Relaxed structures: Pm-3m SrTl(111) on P63/mmc AgCoO2(0001)

1 cell of SrTl(111) on 4 of AgCoO2(0001), with [01-1] along [1-210]; the film is strained by +0.0% and +0.0% in the plane and +0.2% along its normal. The learned potential PET-MAD placed the film on the substrate, for up to three pairs of terminations. DFT then relaxed up to 6 Å on each side of the interface, with the rest of the substrate held and the rest of the film rigid, and the same atoms of each slab alone.

The strained slab of Pm-3m SrTl(111) alone (5 Sr and 5 Tl atoms), relaxed in r2SCAN+rVV10:
10
Lattice="2.8529 4.9414 0 -5.7059 0 0 0 0 24" pbc="T T F"
Sr 0.012 2.196 6.889
Tl -2.839 3.843 7.999
Sr -2.835 0.547 9.196
Tl 0.018 2.195 10.334
Sr -2.834 3.84 11.567
Tl -2.836 0.544 12.647
Sr 0.019 2.19 13.803
Tl -2.833 3.841 15.348
Sr -2.832 0.551 16.313
Tl 0.019 2.203 17.111

The interface (16 Ag, 16 Co, 32 O, 5 Sr and 5 Tl atoms), relaxed in r2SCAN+rVV10:
74
Lattice="2.8529 4.9414 0 -5.7059 0 0 0 0 48" pbc="T T F"
Ag -4.272 0.669 6.632
Ag -1.419 0.669 6.632
O -2.853 1.622 8.315
O 0 1.622 8.315
O -1.426 4.153 8.357
O 1.427 4.153 8.357
Co -2.854 0.002 9.312
Co -0.002 0.002 9.312
Co -1.428 2.477 9.257
Co 1.425 2.477 9.257
O -4.281 0.843 10.235
O -1.428 0.843 10.235
O -2.854 3.282 10.219
O -0.001 3.282 10.219
Ag -4.279 0.824 12.328
Ag -1.427 0.824 12.328
Ag -2.853 3.294 12.328
Ag 0 3.294 12.328
O -4.279 0.824 14.43
O -1.427 0.824 14.43
O -2.853 3.294 14.43
O 0 3.294 14.43
Co -2.853 0 15.388
Co 0 0 15.388
Co -1.426 2.471 15.388
Co 1.426 2.471 15.388
O -2.853 1.647 16.347
O 0 1.647 16.347
O -1.427 4.118 16.347
O 1.426 4.118 16.347
Ag -2.853 1.647 18.449
Ag 0 1.647 18.449
Ag -1.427 4.118 18.449
Ag 1.426 4.118 18.449
O -2.853 1.647 20.551
O 0 1.647 20.551
O -1.427 4.118 20.551
O 1.426 4.118 20.551
Co -2.853 0 21.509
Co 0 0 21.509
Co -1.426 2.471 21.509
Co 1.426 2.471 21.509
O -4.279 0.824 22.468
O -1.427 0.824 22.468
O -2.853 3.294 22.468
O 0 3.294 22.468
Ag -4.279 0.824 24.57
Ag -1.427 0.824 24.57
Ag -2.853 3.294 24.57
Ag 0 3.294 24.57
O -4.282 0.833 26.672
O -1.429 0.824 26.679
O -2.864 3.299 26.675
O 0.006 3.299 26.675
Co -2.84 0.003 27.632
Co -0.018 0.004 27.633
Co -1.429 2.468 27.621
Co 1.423 2.486 27.647
O -1.429 4.115 28.536
O -2.852 1.655 28.581
O -0.006 1.656 28.585
O 1.423 4.121 28.626
Tl -1.43 4.204 30.712
Ag -2.838 1.667 30.767
Ag -0.025 1.662 30.775
Sr 1.427 4.043 32.204
Tl -1.408 2.273 33.34
Sr -4.272 0.766 34.286
Tl 1.435 4.138 35.608
Sr -1.422 2.453 36.681
Tl -4.276 0.807 37.865
Sr 1.432 4.103 39.006
Tl -1.421 2.46 40.208
Sr -4.276 0.812 41.305

The strained slab of Pm-3m SrTl(111) alone (5 Sr and 5 Tl atoms), relaxed in r2SCAN+rVV10:
10
Lattice="2.8529 4.9414 0 -5.7059 0 0 0 0 24" pbc="T T F"
Tl -4.296 0.784 6.905
Sr 1.423 4.086 7.697
Tl -1.429 2.44 8.646
Sr -4.275 0.8 10.228
Tl 1.434 4.096 11.331
Sr -1.425 2.446 12.477
Tl -4.279 0.801 13.66
Sr 1.43 4.096 14.801
Tl -1.424 2.453 16.003
Sr -4.278 0.806 17.1
